Relaxed structures from a DFT study of Pt on Ru's site at the I1 stacking fault on (0001) in Ru (P63/mmc)

They can include metastable forms and reference structures, such as a clean host or a free molecule. Learned potentials proposed many of the starting structures, and made any amorphous part.

A guest at one site (PtRu131), relaxed in r2SCAN:
132
Lattice="8.1128 -4.6839 0 0 9.3679 0 -1.3521 0.7807 23.4827" pbc="T T T"
Ru 6.769 -3.908 2.106
Ru 2.712 -1.565 2.105
Ru 5.416 -1.566 2.106
Ru 1.359 0.776 2.111
Ru 4.063 0.776 2.105
Ru 6.768 0.776 2.107
Ru 0.008 3.118 2.106
Ru 2.712 3.118 2.104
Ru 5.416 3.118 2.106
Ru 1.36 5.461 2.106
Ru 4.064 5.46 2.107
Ru 0.008 7.803 2.104
Ru 4.063 -2.346 4.244
Ru 6.767 -2.345 4.246
Ru 2.712 -0.004 4.244
Ru 5.415 -0.004 4.244
Ru 1.359 2.34 4.244
Ru 4.064 2.339 4.247
Ru 6.767 2.338 4.244
Ru 0.007 4.68 4.244
Ru 2.711 4.68 4.244
Ru 5.415 4.68 4.244
Ru 1.358 7.021 4.247
Ru 0.005 9.363 4.244
Ru 2.712 -1.565 6.374
Ru 5.416 -1.565 6.378
Ru 1.359 0.777 6.37
Ru 4.064 0.776 6.374
Ru 6.767 0.777 6.377
Ru 0.007 3.12 6.374
Ru 2.71 3.121 6.374
Ru 5.414 3.118 6.38
Ru 1.359 5.462 6.38
Ru 4.063 5.461 6.377
Ru 6.767 5.459 6.374
Ru 0.005 7.803 6.374
Ru 6.766 -2.345 8.486
Ru 2.715 -0.006 8.466
Ru 5.415 -0.003 8.482
Ru 1.357 2.346 8.466
Ru 4.06 2.339 8.486
Ru 6.765 2.338 8.482
Ru 0.004 4.682 8.481
Ru 2.71 4.682 8.482
Ru 5.412 4.681 8.481
Ru 1.357 7.024 8.486
Ru 4.062 7.022 8.482
Ru -0.001 9.361 8.466
Ru 5.409 -1.561 10.656
Pt 1.352 0.781 10.656
Ru 4.094 0.781 10.657
Ru 6.76 0.779 10.656
Ru 5.409 3.123 10.656
Ru -0.019 3.156 10.656
Ru 2.724 3.156 10.656
Ru 1.352 5.465 10.656
Ru 4.057 5.466 10.656
Ru 6.723 5.464 10.656
Ru -0.019 7.773 10.656
Ru 2.723 7.774 10.657
Ru 4.051 -0.777 12.827
Ru 6.755 -0.777 12.831
Ru -0.011 1.567 12.846
Ru 2.705 1.568 12.847
Ru 5.405 1.564 12.832
Ru 1.348 3.905 12.827
Ru 4.052 3.908 12.831
Ru 6.757 3.906 12.827
Ru -0.006 6.247 12.831
Ru 2.7 6.247 12.832
Ru 5.402 6.248 12.831
Ru 1.347 8.583 12.847
Ru 6.753 -3.898 14.939
Ru 5.401 -1.557 14.934
Ru 1.345 0.785 14.942
Ru 4.051 0.786 14.939
Ru 6.754 0.784 14.936
Ru -0.008 3.127 14.939
Ru 2.7 3.127 14.939
Ru 5.403 3.127 14.933
Ru 1.346 5.467 14.933
Ru 4.05 5.468 14.936
Ru -0.006 7.808 14.939
Ru 2.697 7.809 14.939
Ru 5.402 -3.119 17.068
Ru 4.05 -0.777 17.067
Ru 6.754 -0.777 17.068
Ru -0.007 1.566 17.068
Ru 2.699 1.566 17.069
Ru 5.402 1.565 17.069
Ru 1.346 3.908 17.065
Ru 4.05 3.907 17.069
Ru 6.754 3.906 17.065
Ru -0.007 6.249 17.069
Ru 2.697 6.249 17.069
Ru 1.345 8.589 17.069
Ru 6.754 -3.899 19.208
Ru 2.696 -1.556 19.207
Ru 5.401 -1.557 19.207
Ru 1.345 0.785 19.202
Ru 4.048 0.786 19.207
Ru 6.753 0.785 19.206
Ru -0.007 3.126 19.208
Ru 2.696 3.127 19.209
Ru 5.401 3.127 19.206
Ru 1.345 5.469 19.206
Ru 4.049 5.469 19.206
Ru -0.007 7.811 19.209
Ru 5.406 -3.121 21.334
Ru 1.35 -0.78 21.336
Ru 4.054 -0.779 21.334
Ru 6.758 -0.779 21.334
Ru -0.002 1.562 21.338
Ru 2.702 1.563 21.336
Ru 5.406 1.563 21.335
Ru 1.35 3.905 21.334
Ru 4.054 3.905 21.334
Ru 6.758 3.905 21.334
Ru -0.002 6.247 21.334
Ru 2.702 6.247 21.335
Ru 2.707 -1.563 23.462
Ru 5.411 -1.563 23.462
Ru -1.35 0.779 23.459
Ru 1.354 0.78 23.458
Ru 4.059 0.779 23.462
Ru 0.003 3.122 23.459
Ru 2.707 3.121 23.462
Ru 5.411 3.121 23.461
Ru -1.35 5.463 23.461
Ru 1.355 5.463 23.461
Ru 4.059 5.463 23.461
Ru 0.002 7.805 23.462

A guest at one site (PtRu131), relaxed in r2SCAN:
132
Lattice="8.1128 -4.6839 0 0 9.3679 0 -1.3521 0.7807 23.4827" pbc="T T T"
Ru 6.769 -3.908 2.11
Ru 2.712 -1.566 2.104
Ru 5.417 -1.566 2.105
Ru 1.36 0.776 2.105
Ru 4.065 0.776 2.11
Ru 6.769 0.776 2.105
Ru 0.008 3.118 2.105
Ru 2.712 3.119 2.105
Ru 5.416 3.118 2.104
Ru 1.36 5.46 2.11
Ru 4.064 5.46 2.105
Ru 0.008 7.802 2.105
Ru 4.063 -2.346 4.244
Ru 6.765 -2.344 4.243
Ru 2.71 -0.008 4.243
Ru 5.414 -0.003 4.246
Ru 1.359 2.338 4.242
Ru 4.066 2.341 4.243
Ru 6.767 2.338 4.244
Ru 0.004 4.681 4.243
Ru 2.714 4.682 4.242
Ru 5.416 4.681 4.246
Ru 1.359 7.021 4.246
Ru 0.007 9.361 4.242
Ru 1.359 0.765 6.349
Ru -0.003 3.124 6.349
Ru 2.721 3.125 6.349
Ru 6.768 -3.907 6.375
Ru 5.412 -1.565 6.376
Ru 4.062 0.778 6.376
Ru 6.766 0.779 6.376
Ru 5.418 3.118 6.375
Ru 1.359 5.46 6.375
Ru 4.065 5.464 6.376
Ru 0.005 7.8 6.376
Ru 2.713 7.8 6.375
Ru 4.061 -2.345 8.486
Ru 6.749 -2.342 8.485
Ru 2.715 -0.019 8.486
Ru 5.413 -0.003 8.484
Pt 1.357 2.339 8.508
Ru 4.078 2.342 8.486
Ru 6.765 2.339 8.486
Ru -0.005 4.694 8.485
Ru 2.72 4.695 8.484
Ru 5.414 4.681 8.485
Ru 1.357 7.022 8.485
Ru -0.002 9.349 8.484
Ru 2.7 -1.558 10.663
Ru 5.414 -1.556 10.662
Ru 1.349 0.741 10.691
Ru 4.059 0.779 10.654
Ru 6.758 0.773 10.662
Ru -0.031 3.141 10.692
Ru 2.737 3.145 10.691
Ru 5.404 3.125 10.663
Ru 1.354 5.466 10.654
Ru 4.053 5.458 10.662
Ru 6.761 5.463 10.654
Ru 0.004 7.813 10.662
Ru 4.053 -0.778 12.83
Ru 6.754 -0.777 12.825
Ru -0.006 1.563 12.829
Ru 2.701 1.563 12.828
Ru 5.405 1.563 12.83
Ru 1.348 3.908 12.829
Ru 4.053 3.907 12.826
Ru 6.754 3.906 12.83
Ru -0.004 6.25 12.83
Ru 2.699 6.249 12.83
Ru 5.403 6.247 12.83
Ru 1.347 8.588 12.826
Ru 6.754 -3.9 14.932
Ru 2.698 -1.557 14.939
Ru 5.403 -1.559 14.936
Ru 1.346 0.786 14.936
Ru 4.05 0.784 14.933
Ru 6.756 0.785 14.936
Ru -0.007 3.127 14.938
Ru 2.697 3.125 14.936
Ru 5.401 3.126 14.939
Ru 1.346 5.469 14.932
Ru 4.049 5.469 14.938
Ru -0.007 7.81 14.938
Ru 5.402 -3.119 17.07
Ru 1.345 -0.777 17.066
Ru 4.051 -0.776 17.068
Ru 6.755 -0.777 17.065
Ru -0.007 1.565 17.068
Ru 2.698 1.565 17.07
Ru 5.402 1.564 17.068
Ru 1.346 3.907 17.068
Ru 4.049 3.907 17.066
Ru 6.754 3.908 17.069
Ru -0.006 6.249 17.07
Ru 2.697 6.249 17.069
Ru 6.753 -3.899 19.204
Ru 2.697 -1.557 19.206
Ru 5.401 -1.557 19.205
Ru 1.344 0.785 19.206
Ru 4.049 0.785 19.203
Ru 6.753 0.785 19.205
Ru -0.008 3.127 19.21
Ru 2.696 3.127 19.206
Ru 5.401 3.127 19.206
Ru 1.344 5.469 19.204
Ru 4.048 5.469 19.206
Ru -0.008 7.812 19.206
Ru 5.407 -3.122 21.335
Ru 1.35 -0.779 21.332
Ru 4.054 -0.779 21.334
Ru 6.758 -0.779 21.329
Ru -0.003 1.562 21.331
Ru 2.703 1.562 21.334
Ru 5.406 1.563 21.334
Ru 1.351 3.905 21.331
Ru 4.054 3.904 21.332
Ru 6.758 3.905 21.334
Ru -0.002 6.247 21.335
Ru 2.701 6.247 21.334
Ru 2.706 -1.562 23.46
Ru 5.412 -1.562 23.458
Ru -1.349 0.78 23.457
Ru 1.354 0.78 23.459
Ru 4.058 0.78 23.46
Ru 0.003 3.121 23.463
Ru 2.706 3.122 23.459
Ru 5.411 3.121 23.46
Ru -1.349 5.462 23.458
Ru 1.355 5.463 23.457
Ru 4.059 5.463 23.461
Ru 0.003 7.805 23.461

A guest at one site (PtRu131), relaxed in r2SCAN:
132
Lattice="8.1128 -4.6839 0 0 9.3679 0 -1.3521 0.7807 23.4827" pbc="T T T"
Ru 2.715 -1.567 2.106
Ru 5.417 -1.566 2.106
Ru 1.359 0.776 2.103
Ru 4.067 0.775 2.106
Ru 6.769 0.776 2.104
Ru 0.008 3.121 2.106
Ru 2.712 3.121 2.105
Ru 5.415 3.117 2.107
Ru 1.36 5.462 2.107
Ru 4.064 5.46 2.104
Ru 6.766 5.459 2.106
Ru 0.006 7.801 2.105
Ru 6.766 -2.345 4.246
Ru 2.724 -0.011 4.218
Ru 5.419 -0.005 4.243
Ru 4.064 2.339 4.246
Ru 6.765 2.335 4.243
Ru 1.359 2.352 4.217
Ru 0.005 4.683 4.243
Ru 2.712 4.683 4.243
Ru 5.412 4.68 4.243
Ru 1.358 7.021 4.246
Ru 4.065 7.02 4.243
Ru -0.005 9.357 4.217
Ru 5.414 -1.565 6.381
Pt 1.359 0.777 6.37
Ru 4.082 0.774 6.38
Ru 6.767 0.777 6.379
Ru 0 3.136 6.38
Ru 2.718 3.137 6.38
Ru 5.416 3.119 6.381
Ru 1.359 5.46 6.381
Ru 4.063 5.461 6.379
Ru 6.749 5.458 6.38
Ru -0.005 7.787 6.38
Ru 2.723 7.788 6.38
Ru 4.064 -2.347 8.491
Ru 6.763 -2.343 8.486
Ru 2.718 -0.008 8.515
Ru 5.417 -0.004 8.491
Ru 1.358 2.349 8.513
Ru 4.064 2.34 8.486
Ru 6.763 2.336 8.491
Ru 0.004 4.685 8.491
Ru 2.71 4.684 8.491
Ru 5.41 4.68 8.491
Ru 1.357 7.02 8.486
Ru -0.003 9.36 8.513
Ru 2.708 -1.557 10.655
Ru 5.408 -1.561 10.659
Ru 1.354 0.78 10.667
Ru 4.054 0.775 10.655
Ru 6.762 0.78 10.66
Ru 0.005 3.127 10.657
Ru 2.7 3.124 10.657
Ru 5.41 3.124 10.659
Ru 1.351 5.463 10.659
Ru 4.057 5.464 10.66
Ru 6.759 5.458 10.657
Ru -0.003 7.81 10.657
Ru 5.403 -3.119 12.831
Ru 4.051 -0.778 12.829
Ru 6.754 -0.777 12.831
Ru -0.008 1.566 12.83
Ru 2.702 1.566 12.83
Ru 5.404 1.565 12.831
Ru 1.347 3.906 12.829
Ru 4.053 3.906 12.831
Ru 6.756 3.906 12.829
Ru -0.005 6.247 12.831
Ru 2.699 6.247 12.831
Ru 1.347 8.587 12.83
Ru 6.754 -3.899 14.934
Ru 2.697 -1.557 14.935
Ru 5.403 -1.558 14.937
Ru 1.345 0.785 14.933
Ru 4.049 0.785 14.935
Ru 6.754 0.785 14.937
Ru -0.007 3.126 14.934
Ru 2.697 3.127 14.936
Ru 5.401 3.126 14.937
Ru 1.345 5.469 14.937
Ru 4.05 5.468 14.937
Ru -0.007 7.811 14.936
Ru 5.402 -3.119 17.066
Ru 1.345 -0.776 17.067
Ru 4.049 -0.777 17.066
Ru 6.754 -0.777 17.066
Ru -0.006 1.565 17.07
Ru 2.697 1.565 17.067
Ru 5.402 1.565 17.066
Ru 1.345 3.907 17.066
Ru 4.049 3.907 17.066
Ru 6.754 3.908 17.066
Ru -0.007 6.249 17.066
Ru 2.698 6.249 17.066
Ru 6.752 -3.899 19.204
Ru 2.696 -1.556 19.204
Ru 5.401 -1.557 19.205
Ru 1.344 0.785 19.204
Ru 4.048 0.785 19.204
Ru 6.753 0.785 19.205
Ru -0.008 3.128 19.204
Ru 2.697 3.127 19.205
Ru 5.4 3.127 19.205
Ru 1.344 5.469 19.205
Ru 4.049 5.469 19.205
Ru -0.008 7.811 19.205
Ru 5.406 -3.122 21.331
Ru 1.35 -0.778 21.331
Ru 4.055 -0.78 21.332
Ru 6.759 -0.779 21.331
Ru -0.003 1.563 21.334
Ru 2.701 1.562 21.331
Ru 5.406 1.563 21.333
Ru 1.349 3.905 21.33
Ru 4.054 3.905 21.333
Ru 6.758 3.905 21.33
Ru -0.003 6.247 21.333
Ru 2.702 6.247 21.333
Ru 2.707 -1.562 23.459
Ru 5.411 -1.563 23.46
Ru -1.35 0.779 23.458
Ru 1.355 0.779 23.459
Ru 4.058 0.779 23.459
Ru 0.002 3.122 23.458
Ru 2.706 3.121 23.46
Ru 5.411 3.121 23.459
Ru -1.35 5.463 23.46
Ru 1.354 5.463 23.459
Ru 4.059 5.463 23.46
Ru 0.002 7.806 23.46

A guest at one site (PtRu131), relaxed in r2SCAN:
132
Lattice="8.1128 -4.6839 0 0 9.3679 0 -1.3521 0.7807 23.4827" pbc="T T T"
Ru 5.416 -1.566 2.107
Pt 1.361 0.776 2.112
Ru 4.083 0.773 2.108
Ru 6.769 0.776 2.108
Ru 0.001 3.135 2.108
Ru 2.72 3.136 2.108
Ru 5.417 3.118 2.108
Ru 1.36 5.46 2.108
Ru 4.064 5.46 2.108
Ru 6.75 5.457 2.108
Ru -0.004 7.787 2.108
Ru 2.724 7.787 2.108
Ru 6.767 -2.346 4.249
Ru 4.064 2.339 4.249
Ru 1.359 7.021 4.249
Ru 4.065 -2.348 4.252
Ru 2.723 -0.011 4.278
Ru 5.418 -0.005 4.252
Ru 6.766 2.336 4.251
Ru 1.359 2.352 4.277
Ru 0.006 4.683 4.252
Ru 2.712 4.683 4.251
Ru 5.413 4.679 4.252
Ru -0.005 9.357 4.277
Ru 5.417 -1.566 6.381
Ru 1.358 0.777 6.386
Ru 4.066 0.776 6.384
Ru 6.767 0.777 6.383
Ru 0.006 3.122 6.384
Ru 2.712 3.121 6.384
Ru 5.414 3.118 6.38
Ru 1.359 5.462 6.38
Ru 4.063 5.461 6.383
Ru 6.765 5.46 6.384
Ru 0.005 7.801 6.384
Ru 2.713 7.801 6.384
Ru 4.061 -2.345 8.489
Ru 6.766 -2.345 8.487
Ru 2.709 -0.003 8.489
Ru 5.413 -0.003 8.489
Ru 1.357 2.34 8.49
Ru 4.061 2.34 8.487
Ru 6.765 2.339 8.488
Ru 0.005 4.681 8.489
Ru 2.709 4.681 8.488
Ru 5.413 4.681 8.489
Ru 1.357 7.023 8.487
Ru 0.004 9.364 8.49
Ru 2.704 -1.559 10.659
Ru 5.411 -1.562 10.659
Ru 1.352 0.781 10.655
Ru 4.055 0.78 10.659
Ru 6.76 0.781 10.658
Ru 0.001 3.124 10.659
Ru 2.703 3.122 10.661
Ru 5.408 3.123 10.658
Ru 1.352 5.465 10.658
Ru 4.056 5.465 10.658
Ru 6.76 5.464 10.659
Ru 0 7.808 10.661
Ru 5.403 -3.12 12.827
Ru 1.347 -0.778 12.828
Ru 4.052 -0.778 12.827
Ru 6.756 -0.778 12.827
Ru -0.004 1.564 12.83
Ru 2.699 1.565 12.828
Ru 5.404 1.564 12.827
Ru 1.348 3.906 12.827
Ru 4.051 3.907 12.827
Ru 6.756 3.906 12.827
Ru -0.006 6.248 12.827
Ru 2.7 6.248 12.827
Ru 6.754 -3.9 14.931
Ru 2.697 -1.558 14.933
Ru 5.402 -1.557 14.933
Ru 1.345 0.785 14.931
Ru 4.05 0.785 14.933
Ru 6.754 0.785 14.933
Ru -0.006 3.127 14.931
Ru 2.698 3.126 14.933
Ru 5.402 3.126 14.933
Ru 1.346 5.469 14.933
Ru 4.05 5.468 14.933
Ru -0.007 7.811 14.933
Ru 5.402 -3.12 17.062
Ru 1.345 -0.776 17.063
Ru 4.05 -0.777 17.063
Ru 6.755 -0.777 17.062
Ru -0.007 1.565 17.067
Ru 2.697 1.565 17.063
Ru 5.402 1.565 17.064
Ru 1.345 3.907 17.062
Ru 4.049 3.907 17.064
Ru 6.754 3.907 17.062
Ru -0.007 6.25 17.064
Ru 2.697 6.249 17.064
Ru 6.753 -3.899 19.202
Ru 2.697 -1.557 19.202
Ru 5.401 -1.557 19.204
Ru 1.345 0.785 19.202
Ru 4.049 0.785 19.202
Ru 6.753 0.785 19.202
Ru -0.008 3.128 19.202
Ru 2.696 3.127 19.205
Ru 5.401 3.127 19.202
Ru 1.344 5.469 19.202
Ru 4.049 5.469 19.202
Ru -0.008 7.811 19.205
Ru 1.352 -0.781 21.33
Ru 4.055 -0.78 21.333
Ru 6.758 -0.776 21.33
Ru -0.002 1.563 21.327
Ru 2.705 1.561 21.33
Ru 5.406 1.563 21.331
Ru 1.351 3.907 21.329
Ru 4.053 3.904 21.333
Ru 6.756 3.903 21.329
Ru -0.002 6.248 21.333
Ru 2.702 6.246 21.331
Ru 5.403 6.245 21.33
Ru 1.366 0.773 23.432
Ru 0.002 3.134 23.432
Ru 6.752 5.457 23.432
Ru 5.411 -1.563 23.459
Ru 4.062 0.779 23.458
Ru 2.707 3.121 23.46
Ru 5.409 3.118 23.458
Ru -1.351 5.466 23.457
Ru 1.356 5.466 23.458
Ru 4.056 5.463 23.457
Ru 0.002 7.805 23.46
Ru 2.708 7.803 23.458

A guest at one site (PtRu131), relaxed in r2SCAN:
132
Lattice="8.1128 -4.6839 0 0 9.3679 0 -1.3521 0.7807 23.4827" pbc="T T T"
Ru 6.757 -3.901 2.136
Ru 2.713 -1.566 2.109
Ru 5.414 -1.564 2.112
Ru 1.371 0.782 2.137
Ru 4.067 0.777 2.112
Ru 6.767 0.773 2.112
Ru 0.008 3.119 2.109
Ru 2.714 3.121 2.112
Ru 5.416 3.118 2.109
Ru 1.361 5.457 2.112
Ru 4.062 5.461 2.112
Ru 0.008 7.789 2.137
Ru 4.062 -2.345 4.249
Ru 4.064 2.339 4.248
Ru 0.007 4.679 4.248
Ru 6.765 -2.345 4.251
Ru 0.007 -0.004 4.254
Ru 2.714 -0.002 4.251
Ru 5.415 -0.004 4.25
Ru 1.361 2.34 4.251
Ru 6.767 2.335 4.251
Ru 2.711 4.68 4.25
Ru 5.413 4.682 4.251
Ru 1.359 7.019 4.251
Ru 6.767 -3.907 6.383
Ru 2.711 -1.565 6.381
Ru 5.416 -1.565 6.383
Ru 1.359 0.777 6.383
Ru 4.063 0.777 6.382
Ru 6.767 0.777 6.382
Ru 0.007 3.119 6.38
Ru 2.711 3.119 6.382
Ru 5.415 3.118 6.38
Ru 1.359 5.461 6.382
Ru 4.063 5.46 6.383
Ru 0.007 7.802 6.383
Ru 4.061 -2.345 8.488
Ru 6.766 -2.346 8.489
Ru 0.005 -0.003 8.485
Ru 2.709 -0.002 8.489
Ru 5.414 -0.003 8.488
Ru 1.357 2.339 8.489
Ru 4.062 2.339 8.488
Ru 6.766 2.339 8.489
Ru 0.005 4.681 8.488
Ru 2.709 4.681 8.488
Ru 5.414 4.682 8.489
Ru 1.356 7.023 8.489
Ru 6.759 -3.902 10.663
Ru 2.706 -1.562 10.656
Ru 5.408 -1.563 10.657
Ru 1.353 0.783 10.658
Ru 4.055 0.781 10.656
Ru 6.761 0.783 10.657
Ru 0.001 3.121 10.657
Ru 2.703 3.121 10.657
Ru 5.41 3.122 10.657
Ru 1.352 5.465 10.656
Ru 4.058 5.466 10.657
Ru -0.002 7.805 10.658
Ru 5.404 -3.12 12.825
Ru 1.348 -0.778 12.827
Ru 4.052 -0.778 12.827
Ru 6.756 -0.777 12.827
Ru -0.004 1.564 12.825
Ru 2.699 1.564 12.826
Ru 5.403 1.564 12.826
Ru 1.347 3.907 12.826
Ru 4.051 3.906 12.827
Ru 6.756 3.906 12.825
Ru -0.005 6.248 12.826
Ru 2.699 6.248 12.827
Ru 6.754 -3.899 14.934
Ru 2.697 -1.557 14.932
Ru 5.402 -1.558 14.93
Ru 1.345 0.784 14.93
Ru 4.05 0.784 14.932
Ru 6.754 0.784 14.932
Ru -0.006 3.126 14.929
Ru 2.698 3.127 14.932
Ru 5.402 3.126 14.929
Ru 1.346 5.468 14.932
Ru 4.05 5.468 14.93
Ru -0.007 7.811 14.93
Ru 5.402 -3.119 17.062
Ru 1.345 -0.777 17.065
Ru 4.05 -0.777 17.063
Ru 6.754 -0.777 17.065
Ru -0.006 1.566 17.062
Ru 2.697 1.565 17.063
Ru 5.402 1.565 17.063
Ru 1.345 3.907 17.063
Ru 4.05 3.907 17.065
Ru 6.754 3.906 17.062
Ru -0.007 6.249 17.063
Ru 2.698 6.249 17.063
Ru 6.753 -3.899 19.199
Ru 2.695 -1.556 19.204
Ru 5.399 -1.555 19.202
Ru 1.347 0.786 19.202
Ru 4.049 0.785 19.202
Ru 6.753 0.784 19.204
Ru -0.006 3.129 19.202
Ru 2.698 3.128 19.204
Ru 5.4 3.125 19.202
Ru 1.344 5.469 19.202
Ru 4.046 5.47 19.202
Ru -0.008 7.808 19.202
Ru 5.395 -3.115 21.305
Ru 1.35 -0.779 21.333
Ru 4.052 -0.777 21.329
Ru 6.759 -0.778 21.332
Ru 0.009 1.569 21.305
Ru 2.705 1.563 21.329
Ru 5.405 1.56 21.329
Ru 1.352 3.908 21.329
Ru 4.053 3.904 21.332
Ru 6.758 3.892 21.305
Ru -0.001 6.244 21.329
Ru 2.698 6.247 21.329
Ru 2.707 -1.563 23.462
Ru 5.399 -1.548 23.461
Pt -1.35 0.779 23.462
Ru 1.373 0.783 23.462
Ru 4.058 0.779 23.462
Ru 0.014 3.137 23.462
Ru 2.706 3.121 23.462
Ru 5.403 3.103 23.462
Ru -1.35 5.464 23.462
Ru 1.354 5.464 23.462
Ru 4.04 5.466 23.461
Ru 0.009 7.787 23.462
